Relaxed point defects in Cu4Al4Si7Se18 (C2)

Each is one defect in a periodic cell, named by the atoms that it adds and removes. Nearby atoms may have rearranged, and its site needn't be the most stable one. Unless it was free, the lattice is the bulk crystal's, which may come from another functional.

One Al vacancy (Al7Cu8Se36Si14, charge +1, atomic moments summing to 1.5 μB), loosely relaxed in r2SCAN+rVV10:
65
Lattice="0 -10.6926 0 -10.9852 0 -0.0092 2.7306 0 -13.271" pbc="T T T"
Si -2.735 -5.36 -13.257
Se 0.145 -2.828 -13.262
Se -5.347 -8.207 -13.208
Si -6.85 -9.354 -11.88
Si -4.136 -6.756 -11.881
Si -1.301 -3.993 -11.875
Si 1.336 -1.39 -11.899
Se -8.303 -7.929 -10.788
Se -2.758 -2.561 -10.796
Se -0.019 -10.674 -10.7
Se -2.726 -8.098 -10.657
Se 0.069 -5.451 -10.702
Se -5.52 -5.355 -10.716
Se -8.258 -2.731 -10.661
Se -5.513 -0.109 -10.674
Cu -4.066 -4.002 -9.389
Cu -4.192 -9.376 -9.276
Cu 1.447 -9.383 -9.32
Al -6.841 -6.764 -9.284
Al -1.313 -1.401 -9.254
Al -1.418 -6.65 -9.243
Cu 1.25 -3.968 -9.22
Al -7.006 -1.292 -9.213
Se 0.023 -8.056 -7.867
Se -8.264 -5.381 -7.919
Se -2.813 -5.316 -7.853
Se -5.467 -2.658 -7.938
Se -2.785 -0.047 -7.883
Se -5.506 -8.07 -7.785
Se 0.022 -2.615 -7.698
Se -8.396 -0.023 -7.713
Si -6.837 -4.042 -6.722
Si -6.924 -9.391 -6.553
Si -1.466 -9.319 -6.649
Si -1.461 -3.982 -6.554
Se -2.863 -7.867 -5.563
Se -5.418 -5.398 -5.511
Se -8.255 -2.747 -5.475
Se -8.33 -8.013 -5.361
Se 0.003 -5.328 -5.373
Se -2.818 -2.672 -5.354
Se -5.486 -0.039 -5.365
Se -0.445 -10.686 -4.967
Cu -9.739 -9.347 -3.955
Cu -3.985 -9.311 -4.046
Al -6.821 -6.664 -4.031
Al -1.421 -6.692 -4.022
Cu -4.145 -4.027 -4.02
Al -6.92 -1.411 -3.994
Cu -9.597 -3.942 -3.886
Se -2.208 -10.668 -3.23
Se -5.516 -8.135 -2.645
Se -8.237 -5.402 -2.559
Se -2.785 -5.367 -2.553
Se -0.067 -2.69 -2.605
Se -8.27 -0.016 -2.6
Se 0.112 -7.768 -2.495
Se -5.422 -2.581 -2.533
Si -1.271 -9.304 -1.514
Si -4.128 -6.805 -1.39
Si -6.855 -3.969 -1.378
Si -9.607 -1.471 -1.399
Se -2.92 -8.392 -0.187
Se -8.292 -2.797 -0.019
Si -10.964 -0.021 -0.035

One Al vacancy (Al7Cu8Se36Si14, charge -1), loosely relaxed in r2SCAN+rVV10:
65
Lattice="0 -10.6926 0 -10.9852 0 -0.0092 2.7306 0 -13.271" pbc="T T T"
Si -2.74 -5.366 -13.273
Se 0.159 -2.843 -13.26
Se -5.353 -8.2 -13.222
Si -6.845 -9.351 -11.882
Si -4.141 -6.754 -11.884
Si -1.313 -4.001 -11.888
Si 1.362 -1.385 -11.929
Se -8.295 -7.922 -10.785
Se -2.743 -2.549 -10.794
Se -2.726 -8.093 -10.668
Se 0.054 -5.45 -10.707
Se -5.507 -5.349 -10.701
Se -8.264 -2.736 -10.672
Se -5.518 -0.115 -10.678
Se -0.009 -0.006 -10.71
Cu -4.056 -3.976 -9.368
Cu -4.183 -9.39 -9.279
Cu 1.443 -9.382 -9.335
Al -6.837 -6.755 -9.272
Al -1.43 -6.646 -9.235
Cu 1.233 -3.96 -9.227
Al -1.302 -1.406 -9.23
Al -7.008 -1.306 -9.217
Se 0.02 -8.059 -7.881
Se -8.275 -5.368 -7.931
Se -2.79 -5.301 -7.859
Se -5.488 -2.66 -7.936
Se -2.775 -0.04 -7.878
Se -5.508 -8.079 -7.797
Se 0.012 -2.626 -7.684
Se -8.393 -0.02 -7.73
Si -6.868 -4.027 -6.689
Si -6.923 -9.391 -6.556
Si -1.457 -9.314 -6.62
Si -1.493 -3.956 -6.485
Se -2.869 -7.85 -5.573
Se -5.456 -5.395 -5.514
Se -8.335 -8.025 -5.358
Se 0.014 -5.363 -5.391
Se -8.29 -2.747 -5.448
Se -5.485 -0.04 -5.378
Se -2.802 -2.674 -5.302
Se -0.432 -10.683 -4.946
Cu -3.986 -9.298 -4.053
Al -6.833 -6.651 -4.034
Al -1.422 -6.679 -4.029
Cu -4.193 -4.072 -3.993
Al -6.929 -1.415 -4.005
Cu -9.727 -9.36 -3.928
Cu -9.618 -4.037 -3.878
Se -2.228 -10.644 -3.233
Se -5.506 -8.123 -2.653
Se -0.051 -2.599 -2.665
Se -5.425 -2.594 -2.553
Se -8.224 -0.007 -2.578
Se 0.101 -7.761 -2.485
Se -8.238 -5.448 -2.525
Se -2.769 -5.351 -2.547
Si -1.277 -9.312 -1.522
Si -4.111 -6.796 -1.406
Si -6.857 -3.979 -1.392
Si -9.605 -1.497 -1.435
Se -2.925 -8.399 -0.186
Si -10.934 -0.018 -0.061
Se -8.236 -2.769 -0.024

One Al vacancy (Al7Cu8Se36Si14, charge -3), relaxed in r2SCAN+rVV10:
65
Lattice="0 -10.6926 0 -10.9852 0 -0.0092 2.7306 0 -13.271" pbc="T T T"
Se -5.412 -8.117 -13.249
Se 0.208 -2.921 -13.248
Si -6.865 -9.326 -11.92
Si -4.156 -6.729 -11.891
Si -1.325 -4.044 -11.926
Si 1.369 -1.417 -11.919
Se -8.274 -7.897 -10.776
Se -2.742 -2.569 -10.849
Se 0.02 -5.476 -10.715
Se -5.508 -5.338 -10.668
Se -8.233 -2.743 -10.655
Se -5.484 -0.073 -10.743
Se -0.01 -0.015 -10.743
Se -2.771 -8.062 -10.644
Cu 1.413 -9.355 -9.365
Cu -4.001 -3.987 -9.367
Cu -4.21 -9.385 -9.256
Cu 1.288 -4.055 -9.264
Al -1.314 -1.418 -9.284
Al -6.95 -1.271 -9.267
Al -6.805 -6.774 -9.236
Al -1.463 -6.626 -9.209
Se -0.016 -8.044 -7.954
Se -5.473 -2.656 -7.97
Se -2.761 -0.081 -7.95
Se -8.257 -5.403 -7.892
Se -8.308 -10.655 -7.816
Se -2.785 -5.274 -7.789
Se 0.038 -2.669 -7.808
Se -5.448 -8.043 -7.739
Si -6.845 -4.022 -6.699
Si -1.469 -9.329 -6.632
Si -6.896 -9.362 -6.533
Si -1.293 -4.045 -6.481
Se 0.056 -10.674 -5.496
Se -2.694 -7.989 -5.452
Se -5.403 -5.297 -5.472
Se -8.288 -2.678 -5.537
Se -5.492 -0.053 -5.358
Se -8.298 -8.011 -5.324
Se -0.074 -5.43 -5.325
Se -2.776 -2.641 -5.347
Cu -3.975 -9.374 -4.055
Cu -9.593 -4.064 -4.093
Al -6.769 -6.645 -4.037
Al -6.952 -1.415 -4.017
Al -1.324 -1.253 -4.038
Cu -9.812 -9.309 -3.868
Cu -4.128 -4.031 -3.847
Se 0.001 -2.721 -2.651
Se -8.27 -10.686 -2.612
Se -5.487 -8.081 -2.648
Se -8.267 -5.425 -2.612
Se -2.71 -5.401 -2.569
Se -5.489 -2.562 -2.51
Se -2.767 -0.1 -2.54
Se -0.022 -7.86 -2.441
Si -1.375 -9.259 -1.438
Si -4.066 -6.69 -1.44
Si -6.915 -4 -1.415
Si -9.625 -1.387 -1.41
Se -2.946 -8.214 -0.072
Se -8.384 -2.826 -0.059
Si -0.034 -10.669 -0.032
Si -5.503 -5.373 -0.033

One Al vacancy (Al7Cu8Se36Si14, charge -2, atomic moments summing to 0.7 μB), loosely relaxed in r2SCAN+rVV10:
65
Lattice="0 -10.6926 0 -10.9852 0 -0.0092 2.7306 0 -13.271" pbc="T T T"
Se 0.135 -2.814 -13.267
Se -5.351 -8.19 -13.231
Si -6.846 -9.356 -11.902
Si -4.138 -6.739 -11.898
Si -1.325 -3.979 -11.897
Si 1.36 -1.383 -11.923
Se -8.273 -7.919 -10.786
Se -2.752 -2.545 -10.783
Se -2.74 -8.085 -10.682
Se 0.041 -5.439 -10.736
Se -5.509 -5.343 -10.705
Se -8.261 -2.733 -10.666
Se -5.51 -0.106 -10.69
Se -0.006 -0.01 -10.697
Cu -4.051 -3.985 -9.36
Cu -4.182 -9.385 -9.282
Cu 1.447 -9.368 -9.338
Al -6.815 -6.763 -9.266
Al -1.438 -6.634 -9.261
Cu 1.243 -3.993 -9.244
Al -1.301 -1.414 -9.219
Al -6.997 -1.292 -9.223
Se 0.028 -8.004 -7.942
Se -8.256 -5.374 -7.932
Se -5.483 -2.652 -7.938
Se -2.742 -0.016 -7.905
Se -5.486 -8.076 -7.784
Se -2.804 -5.331 -7.85
Se 0.008 -2.683 -7.709
Se -8.373 -0.004 -7.741
Si -6.865 -4.015 -6.687
Si -1.332 -9.365 -6.63
Si -6.91 -9.384 -6.541
Si -1.5 -3.979 -6.479
Se -2.816 -7.958 -5.545
Se -5.442 -5.374 -5.518
Se -8.302 -2.739 -5.461
Se -0.002 -5.391 -5.379
Se -5.482 -0.031 -5.352
Se -8.301 -7.995 -5.35
Se -2.776 -2.655 -5.311
Se -0.243 -0.011 -5.199
Cu -9.745 -9.354 -3.987
Cu -3.959 -9.353 -3.957
Al -1.427 -6.742 -4.016
Al -6.807 -6.629 -4.024
Cu -4.184 -4.036 -4.002
Al -6.95 -1.4 -4.005
Cu -9.63 -4.037 -3.892
Se -2.429 -0.083 -2.92
Se -0.063 -2.607 -2.675
Se -8.251 -10.685 -2.59
Se -5.496 -8.094 -2.636
Se -2.769 -5.346 -2.578
Se -5.446 -2.586 -2.556
Se 0.046 -7.848 -2.474
Se -8.252 -5.445 -2.535
Si -1.405 -9.37 -1.49
Si -9.642 -1.48 -1.452
Si -4.101 -6.765 -1.39
Si -6.881 -3.97 -1.402
Se -2.893 -8.245 -0.087
Si -10.969 -0.004 -0.058
Si -5.479 -5.337 -0.013
Se -8.255 -2.756 -0.038

One Si vacancy (Al8Cu8Se36Si13, charge +2), loosely relaxed in r2SCAN+rVV10:
65
Lattice="0 -10.6926 0 -10.9852 0 -0.0092 2.7306 0 -13.271" pbc="T T T"
Se -5.382 -2.575 -13.206
Se 0.129 -2.969 -13.083
Si -6.541 -9.732 -12.229
Si -4.14 -6.812 -11.915
Si -1.428 -4.119 -11.835
Se -8.169 -8.3 -11.168
Si 0.95 -2.145 -11.156
Se -5.549 -5.443 -10.752
Se -7.92 -2.729 -10.82
Se -2.7 -8.095 -10.664
Se 0.037 -5.526 -10.721
Se -2.811 -2.671 -10.703
Se -5.269 -0.196 -10.694
Se 0.063 -0.152 -10.624
Al -6.937 -6.946 -9.493
Cu 1.337 -3.851 -9.499
Cu 1.572 -9.37 -9.408
Cu -4.124 -4.133 -9.307
Cu -4.183 -9.323 -9.243
Al -1.436 -6.675 -9.209
Al -1.425 -1.42 -9.192
Al -6.818 -1.232 -9.208
Se -8.332 -5.364 -8.116
Se 0.071 -8.07 -7.957
Se -5.441 -2.687 -7.89
Se -8.251 -10.672 -7.776
Se -5.525 -7.97 -7.847
Se 0.056 -2.686 -7.802
Se -2.818 -0.029 -7.838
Se -2.783 -5.367 -7.736
Si -6.924 -4.031 -6.774
Si -1.327 -9.401 -6.695
Si -6.872 -9.293 -6.553
Si -1.344 -4.032 -6.548
Se -2.758 -8.016 -5.509
Se -5.5 -5.322 -5.541
Se -8.311 -2.666 -5.512
Se 0.1 -0.019 -5.469
Se -8.345 -7.931 -5.407
Se -5.418 -10.62 -5.312
Se -2.682 -2.645 -5.308
Se 0.09 -5.27 -5.249
Al -6.925 -6.52 -4.069
Al -1.431 -6.639 -4.024
Cu -4.254 -3.971 -4.019
Al -6.929 -1.372 -4.034
Cu -9.753 -9.281 -3.943
Al -1.176 -1.332 -3.934
Cu -3.915 -9.326 -3.839
Cu -9.596 -3.766 -3.794
Se -8.128 -10.503 -2.654
Se -5.557 -7.965 -2.721
Se -2.806 -5.251 -2.61
Se -0.185 -8.028 -2.482
Se -8.356 -5.375 -2.494
Se -5.498 -2.569 -2.54
Se -2.85 -0.387 -2.449
Si -2.249 -8.952 -2.162
Se 0.135 -2.409 -2.219
Si -4.233 -6.611 -1.433
Si -6.952 -3.918 -1.381
Si -9.318 -0.965 -1.074
Se -3.098 -8.185 -0.212
Se -7.878 -8.305 -0.086
Si -5.599 -5.317 -0.007

One Si vacancy (Al8Cu8Se36Si13, charge +4), relaxed in r2SCAN+rVV10:
65
Lattice="0 -10.6926 0 -10.9852 0 -0.0092 2.7306 0 -13.271" pbc="T T T"
Si -2.764 -5.311 -13.274
Se -5.281 -8.201 -13.087
Se 0.143 -2.86 -13.069
Si -4.077 -6.678 -11.876
Si -1.379 -4.056 -11.842
Si -6.089 -8.981 -11.13
Si 0.989 -2.064 -11.143
Se -8.145 -8.067 -10.759
Se -7.917 -2.761 -10.799
Se -5.345 -0.377 -10.831
Se -2.682 -8.055 -10.67
Se 0.064 -5.485 -10.732
Se -5.462 -5.294 -10.68
Se -2.805 -2.614 -10.748
Se 0.125 -0.056 -10.619
Cu -4.367 -9.286 -9.46
Cu 1.321 -3.796 -9.467
Al -6.88 -6.632 -9.266
Al -1.439 -1.324 -9.256
Cu 1.533 -9.378 -9.222
Al -1.387 -6.638 -9.218
Cu -4.04 -4.026 -9.238
Al -6.834 -1.308 -9.165
Se -2.905 -10.593 -7.975
Se -8.373 -5.25 -7.977
Se 0.069 -7.998 -7.885
Se -5.464 -7.95 -7.814
Se -5.427 -2.661 -7.811
Se 0.017 -2.611 -7.836
Se -2.757 -5.372 -7.747
Se -8.212 -0.023 -7.723
Si -1.418 -9.307 -6.741
Si -6.903 -4 -6.689
Si -1.346 -4.003 -6.593
Si -6.828 -9.321 -6.544
Se -0.019 -0.017 -5.588
Se -2.784 -7.947 -5.468
Se -5.485 -5.362 -5.535
Se -2.819 -2.653 -5.478
Se -8.276 -2.609 -5.456
Se -8.315 -8.011 -5.398
Se -5.338 -10.607 -5.311
Se 0.129 -5.26 -5.308
Al -6.86 -6.638 -4.077
Al -1.393 -1.298 -4.141
Cu -9.806 -9.373 -4.045
Al -1.377 -6.624 -4.012
Cu -4.215 -3.998 -4.029
Al -6.821 -1.328 -4.029
Cu -3.895 -9.294 -3.819
Cu -9.578 -3.802 -3.814
Se -8.387 -0.068 -2.674
Se -5.584 -8.057 -2.617
Se -8.311 -5.491 -2.56
Se -2.81 -5.3 -2.604
Se -0.12 -8.062 -2.527
Se -0.343 -2.746 -2.49
Se -5.463 -2.611 -2.528
Se -2.859 -0.383 -2.457
Si -2.187 -8.96 -2.168
Si -9.234 -2.088 -2.154
Si -4.191 -6.684 -1.4
Si -6.877 -4.062 -1.436
Se -2.986 -8.205 -0.194
Se -8.408 -2.881 -0.217

One Si vacancy (Al8Cu8Se36Si13, charge -2), relaxed in r2SCAN+rVV10:
65
Lattice="0 -10.6926 0 -10.9852 0 -0.0092 2.7306 0 -13.271" pbc="T T T"
Si -2.756 -5.336 -13.273
Se 0.151 -2.793 -13.258
Si 2.712 -10.682 -13.243
Se -5.247 -8.207 -13.239
Si -6.792 -9.345 -11.93
Si -1.31 -3.986 -11.923
Si -4.086 -6.763 -11.847
Si 1.337 -1.389 -11.843
Se -8.22 -7.918 -10.862
Se 0.056 -5.38 -10.753
Se -2.776 -2.631 -10.821
Se -5.468 -0.094 -10.755
Se -5.488 -5.368 -10.674
Se -0.018 -0.012 -10.651
Se -2.71 -8.061 -10.59
Se -8.237 -2.727 -10.622
Cu 1.448 -9.293 -9.396
Cu -4.164 -9.424 -9.276
Al -6.823 -6.796 -9.254
Cu -4.011 -4.057 -9.307
Al -1.272 -6.663 -9.206
Cu 1.265 -3.981 -9.205
Al -1.469 -1.371 -9.221
Al -6.929 -1.249 -9.244
Se 0.242 -7.835 -8.011
Se -2.931 -0.213 -7.961
Se -8.284 -5.421 -7.899
Se -5.437 -2.64 -7.94
Se -8.34 -10.648 -7.804
Se -5.444 -8.071 -7.763
Se -2.766 -5.397 -7.754
Se -0.015 -2.633 -7.714
Si -6.854 -4.02 -6.775
Si -6.902 -9.37 -6.563
Si -1.408 -4.018 -6.54
Se -2.278 -8.541 -5.55
Se -0.432 -10.174 -5.526
Se -5.433 -5.312 -5.494
Se -8.291 -2.706 -5.534
Se -8.305 -8.041 -5.309
Se -0.027 -5.407 -5.329
Se -2.795 -2.649 -5.308
Se -5.49 -0.02 -5.336
Al -6.803 -6.634 -4.075
Al -1.346 -1.157 -4.064
Cu -3.895 -9.29 -4.028
Al -1.442 -6.876 -4.023
Cu -9.543 -4.05 -4.016
Al -6.958 -1.411 -4.048
Cu -9.871 -9.424 -3.92
Cu -4.217 -3.995 -3.905
Se -5.462 -8.084 -2.704
Se -0.026 -2.666 -2.718
Se -8.309 -10.69 -2.637
Se -8.271 -5.464 -2.579
Se -2.763 -5.402 -2.626
Se -5.522 -2.563 -2.498
Se -2.826 -0.109 -2.483
Se 0.006 -7.897 -2.387
Si -4.133 -6.754 -1.393
Si -6.934 -4.011 -1.392
Si -9.656 -1.39 -1.408
Si -1.454 -9.346 -1.339
Se -8.425 -2.834 -0.072
Se -2.934 -8.171 -0.007

One Si vacancy (Al8Cu8Se36Si13, charge -4), loosely relaxed in r2SCAN+rVV10:
65
Lattice="0 -10.6926 0 -10.9852 0 -0.0092 2.7306 0 -13.271" pbc="T T T"
Se -5.344 -8.205 -13.272
Si 1.39 -1.304 -12.059
Si -6.916 -9.426 -12.032
Si -4.143 -6.741 -11.966
Si -1.348 -3.993 -11.93
Se -0.029 -10.677 -10.766
Se -8.262 -7.906 -10.835
Se -2.778 -2.558 -10.793
Se -2.779 -8.064 -10.674
Se -5.513 -5.351 -10.742
Se 0.011 -5.427 -10.723
Se -8.295 -2.685 -10.702
Se -5.484 -0.08 -10.721
Cu 1.414 -9.338 -9.41
Cu -4.072 -4.003 -9.375
Cu -4.222 -9.354 -9.288
Al -6.813 -6.784 -9.319
Al -1.465 -6.632 -9.286
Cu 1.265 -3.992 -9.295
Al -1.297 -1.382 -9.309
Al -6.974 -1.272 -9.313
Se -0.003 -8.007 -7.965
Se -8.26 -5.378 -7.972
Se -5.5 -2.645 -7.977
Se -2.752 -0.018 -7.947
Se -8.334 -10.653 -7.847
Se -5.463 -8.021 -7.784
Se -2.832 -5.332 -7.833
Se 0.012 -2.671 -7.789
Si -1.377 -9.355 -6.667
Si -6.877 -4.012 -6.733
Si -6.909 -9.354 -6.582
Si -1.419 -4.011 -6.573
Se 0.005 -10.684 -5.453
Se -2.772 -8.025 -5.463
Se -5.476 -5.306 -5.488
Se -8.289 -2.677 -5.53
Se -8.3 -8 -5.387
Se -0.036 -5.373 -5.392
Se -2.811 -2.645 -5.403
Se -5.509 -0.002 -5.37
Al -6.841 -6.635 -4.01
Cu -9.563 -4.025 -4.032
Cu -4.215 -3.974 -3.95
Al -6.955 -1.373 -3.999
Cu -3.948 -9.438 -3.926
Cu -9.819 -9.261 -3.937
Al -1.341 -6.826 -3.873
Al -1.468 -1.221 -3.931
Se -8.318 -10.664 -2.65
Se -5.493 -8.043 -2.677
Se -0.021 -2.697 -2.672
Se -8.307 -5.42 -2.555
Se -2.798 -5.35 -2.635
Se 0.167 -7.75 -2.464
Se -5.48 -2.529 -2.514
Se -2.867 -0.213 -2.477
Si -6.94 -3.946 -1.403
Si -9.753 -1.274 -1.361
Si -4.076 -6.775 -1.319
Si -0.267 -10.417 -0.293
Si -5.511 -5.313 -0.066
Se -8.399 -2.739 -0.101
Se -2.942 -8.081 -0.05
Se -2.628 -2.837 -0.014

One Si vacancy (Al8Cu8Se36Si13, charge +1, atomic moments summing to 0.6 μB), relaxed in r2SCAN+rVV10:
65
Lattice="0 -10.6926 0 -10.9852 0 -0.0092 2.7306 0 -13.271" pbc="T T T"
Se -5.388 -2.6 -13.216
Se 0.106 -2.935 -13.117
Si -6.527 -9.731 -12.223
Si -4.139 -6.811 -11.907
Si -1.413 -4.108 -11.858
Se -8.156 -8.294 -11.172
Si 0.875 -2.164 -11.128
Se -7.945 -2.69 -10.853
Se -5.555 -5.435 -10.757
Se 0.038 -5.533 -10.74
Se -2.796 -2.669 -10.709
Se -5.268 -0.195 -10.678
Se 0.046 -0.11 -10.656
Se -2.707 -8.093 -10.647
Al -6.928 -6.949 -9.49
Cu 1.322 -3.861 -9.496
Cu 1.566 -9.362 -9.425
Cu -4.124 -4.122 -9.321
Cu -4.17 -9.335 -9.225
Al -1.432 -6.66 -9.214
Al -1.386 -1.414 -9.214
Al -6.847 -1.251 -9.231
Se -8.32 -5.379 -8.116
Se 0.073 -8.063 -7.968
Se -5.454 -2.69 -7.904
Se -8.266 -10.671 -7.794
Se -5.53 -7.987 -7.842
Se 0.05 -2.695 -7.78
Se -2.797 -0.047 -7.839
Se -2.777 -5.344 -7.746
Si -6.921 -4.043 -6.778
Si -1.322 -9.395 -6.7
Si -6.883 -9.312 -6.551
Si -1.352 -4.021 -6.52
Se -2.748 -8.008 -5.543
Se -5.496 -5.329 -5.536
Se -8.313 -2.678 -5.521
Se -8.343 -7.931 -5.409
Se 0.094 -0.002 -5.447
Se -5.432 -10.639 -5.33
Se -2.699 -2.636 -5.287
Se 0.067 -5.283 -5.229
Al -6.922 -6.527 -4.059
Al -1.427 -6.7 -3.987
Cu -4.248 -3.987 -4.005
Al -6.924 -1.385 -4.048
Cu -9.72 -9.282 -3.928
Cu -3.918 -9.301 -3.864
Al -1.211 -1.292 -3.911
Cu -9.601 -3.772 -3.804
Se -5.571 -7.967 -2.713
Se -8.11 -10.527 -2.644
Se -2.806 -5.28 -2.6
Se -8.361 -5.373 -2.498
Se -5.491 -2.572 -2.544
Se -0.122 -8.02 -2.445
Se -2.855 -0.343 -2.434
Si -2.259 -8.864 -2.181
Se 0.143 -2.4 -2.241
Si -4.224 -6.645 -1.411
Si -6.941 -3.932 -1.387
Si -9.322 -0.98 -1.073
Se -3.073 -8.181 -0.165
Se -7.855 -8.315 -0.083
Si -5.593 -5.328 -0.006

One Si vacancy (Al8Cu8Se36Si13, charge +3, atomic moments summing to 0.6 μB), relaxed in r2SCAN+rVV10:
65
Lattice="0 -10.6926 0 -10.9852 0 -0.0092 2.7306 0 -13.271" pbc="T T T"
Si -2.768 -5.312 -13.269
Se -5.273 -8.21 -13.129
Se 0.147 -2.86 -13.09
Si -4.083 -6.698 -11.89
Si -1.368 -4.05 -11.852
Si -6.051 -8.932 -11.123
Si 0.957 -2.103 -11.123
Se -8.152 -8.077 -10.771
Se -7.915 -2.748 -10.801
Se -2.79 -2.608 -10.754
Se -5.369 -0.371 -10.83
Se -2.666 -8.058 -10.682
Se 0.07 -5.485 -10.738
Se -5.462 -5.31 -10.685
Se 0.127 -0.058 -10.633
Cu -4.358 -9.271 -9.454
Cu 1.316 -3.808 -9.459
Al -6.875 -6.671 -9.278
Cu -4.043 -4.021 -9.259
Al -1.411 -1.328 -9.259
Cu 1.514 -9.374 -9.233
Al -1.394 -6.63 -9.234
Al -6.845 -1.296 -9.179
Se -2.884 -10.599 -7.982
Se -8.357 -5.273 -7.98
Se 0.057 -7.995 -7.896
Se -5.475 -7.962 -7.786
Se -2.76 -5.361 -7.757
Se -5.431 -2.661 -7.828
Se 0.018 -2.624 -7.811
Se -8.224 -0.016 -7.727
Si -1.413 -9.316 -6.744
Si -6.897 -4.007 -6.704
Si -1.356 -3.998 -6.582
Si -6.837 -9.327 -6.537
Se -0.01 -0.007 -5.571
Se -2.782 -7.951 -5.486
Se -5.479 -5.348 -5.523
Se -2.829 -2.655 -5.457
Se -8.273 -2.618 -5.473
Se -8.317 -8.008 -5.387
Se -5.349 -10.616 -5.308
Se 0.112 -5.263 -5.302
Al -6.856 -6.634 -4.076
Al -1.395 -1.289 -4.132
Cu -9.798 -9.363 -4.027
Al -1.38 -6.649 -4.008
Cu -4.217 -3.999 -4.001
Al -6.831 -1.333 -4.033
Cu -3.899 -9.282 -3.824
Cu -9.574 -3.803 -3.82
Se -8.38 -0.069 -2.669
Se -5.59 -8.054 -2.612
Se -8.312 -5.486 -2.562
Se -2.804 -5.313 -2.596
Se -0.11 -8.053 -2.509
Se -0.339 -2.734 -2.487
Se -5.472 -2.603 -2.519
Se -2.854 -0.366 -2.457
Si -2.205 -8.921 -2.17
Si -9.212 -2.103 -2.164
Si -4.192 -6.689 -1.388
Si -6.883 -4.058 -1.425
Se -2.992 -8.202 -0.169
Se -8.407 -2.869 -0.203

One Si vacancy (Al8Cu8Se36Si13, charge -1, atomic moments summing to 0.7 μB), loosely relaxed in r2SCAN+rVV10:
65
Lattice="0 -10.6926 0 -10.9852 0 -0.0092 2.7306 0 -13.271" pbc="T T T"
Si 2.719 -10.683 -13.264
Se -5.249 -8.218 -13.253
Se 0.138 -2.791 -13.252
Si -6.789 -9.348 -11.944
Si -4.095 -6.759 -11.872
Si -1.315 -3.989 -11.918
Si 1.347 -1.39 -11.862
Se -8.203 -7.903 -10.872
Se -2.774 -2.631 -10.799
Se -5.479 -0.113 -10.761
Se -5.488 -5.366 -10.692
Se 0.052 -5.381 -10.735
Se 0.001 -0.005 -10.652
Se -2.728 -8.065 -10.598
Se -8.236 -2.726 -10.637
Cu 1.451 -9.248 -9.405
Cu -4.169 -9.463 -9.293
Al -6.802 -6.789 -9.259
Cu -4.019 -4.073 -9.312
Al -1.316 -6.644 -9.217
Cu 1.269 -3.965 -9.211
Al -1.425 -1.388 -9.234
Al -6.944 -1.258 -9.24
Se 0.155 -7.93 -8.01
Se -5.442 -2.654 -7.952
Se -2.865 -0.128 -7.964
Se -8.279 -5.412 -7.921
Se -8.343 -10.639 -7.807
Se -5.441 -8.079 -7.767
Se -2.777 -5.393 -7.745
Se -0.005 -2.631 -7.706
Si -6.854 -4.025 -6.75
Si -6.901 -9.371 -6.557
Si -1.408 -4.016 -6.53
Se -0.439 -10.18 -5.483
Se -2.285 -8.54 -5.5
Se -5.433 -5.323 -5.498
Se -8.292 -2.704 -5.539
Se -8.306 -8.033 -5.321
Se -0.016 -5.415 -5.349
Se -2.801 -2.639 -5.319
Se -5.486 -0.027 -5.345
Al -6.806 -6.637 -4.063
Cu -3.922 -9.304 -4.007
Al -1.429 -6.86 -4.002
Cu -9.54 -4.057 -4.021
Al -6.955 -1.414 -4.045
Al -1.357 -1.169 -4.031
Cu -9.851 -9.408 -3.913
Cu -4.224 -3.991 -3.915
Se -5.471 -8.081 -2.683
Se -0.029 -2.688 -2.712
Se -8.271 -5.461 -2.573
Se -2.761 -5.384 -2.63
Se -8.307 -0.004 -2.635
Se -5.517 -2.562 -2.499
Se -2.837 -0.112 -2.459
Se 0.021 -7.889 -2.379
Si -4.122 -6.746 -1.398
Si -6.935 -4.002 -1.393
Si -9.65 -1.405 -1.415
Si -1.45 -9.337 -1.347
Se -8.42 -2.83 -0.064
Se -2.922 -8.158 -0.013
Si -5.487 -5.334 -0.011

One Si vacancy (Al8Cu8Se36Si13, charge -3, atomic moments summing to 0.6 μB), relaxed in r2SCAN+rVV10:
65
Lattice="0 -10.6926 0 -10.9852 0 -0.0092 2.7306 0 -13.271" pbc="T T T"
Si 2.709 -10.674 -13.26
Si -2.757 -5.339 -13.268
Se 0.143 -2.772 -13.264
Se -5.265 -8.179 -13.237
Si -6.807 -9.333 -11.938
Si -1.315 -3.977 -11.932
Si -4.093 -6.75 -11.836
Si 1.333 -1.371 -11.849
Se -8.232 -7.913 -10.858
Se 0.047 -5.39 -10.78
Se -2.774 -2.61 -10.837
Se -5.47 -0.079 -10.767
Se -5.5 -5.367 -10.656
Se -2.718 -8.057 -10.586
Se -8.236 -2.711 -10.629
Se -0.018 -0.008 -10.638
Cu 1.445 -9.288 -9.381
Cu -4.17 -9.426 -9.264
Cu -4.018 -4.022 -9.323
Al -6.837 -6.803 -9.241
Al -1.271 -6.657 -9.204
Cu 1.275 -4.01 -9.231
Al -1.472 -1.374 -9.211
Al -6.916 -1.242 -9.246
Se 0.238 -7.826 -8.006
Se -2.924 -0.205 -7.954
Se -8.289 -5.421 -7.884
Se -5.437 -2.629 -7.926
Se -8.326 -10.65 -7.813
Se -5.458 -8.073 -7.761
Se -2.768 -5.365 -7.794
Se -0.013 -2.665 -7.754
Si -6.858 -4.013 -6.755
Si -6.903 -9.375 -6.547
Si -1.403 -4.023 -6.543
Se -2.476 -8.329 -5.586
Se -0.225 -10.387 -5.549
Se -5.423 -5.323 -5.506
Se -8.306 -2.683 -5.537
Se -8.299 -8.048 -5.29
Se -0.039 -5.396 -5.308
Se -2.769 -2.664 -5.29
Se -5.495 -0.016 -5.311
Al -1.536 -6.876 -4.067
Al -6.786 -6.644 -4.072
Al -1.237 -1.169 -4.103
Cu -3.92 -9.244 -4.023
Cu -9.548 -4.029 -4.01
Al -6.975 -1.401 -4.034
Cu -9.832 -9.484 -3.911
Cu -4.203 -4.019 -3.907
Se -5.493 -8.084 -2.653
Se -8.265 -5.459 -2.595
Se -2.763 -5.383 -2.57
Se -0.024 -2.704 -2.65
Se -8.273 -0.007 -2.56
Se -5.523 -2.579 -2.513
Se -2.792 -0.12 -2.548
Se -0.017 -7.906 -2.446
Si -1.453 -9.355 -1.392
Si -4.133 -6.76 -1.377
Si -6.929 -4.02 -1.395
Si -9.645 -1.412 -1.381
Se -2.934 -8.207 -0.02
Se -8.406 -2.861 -0.046
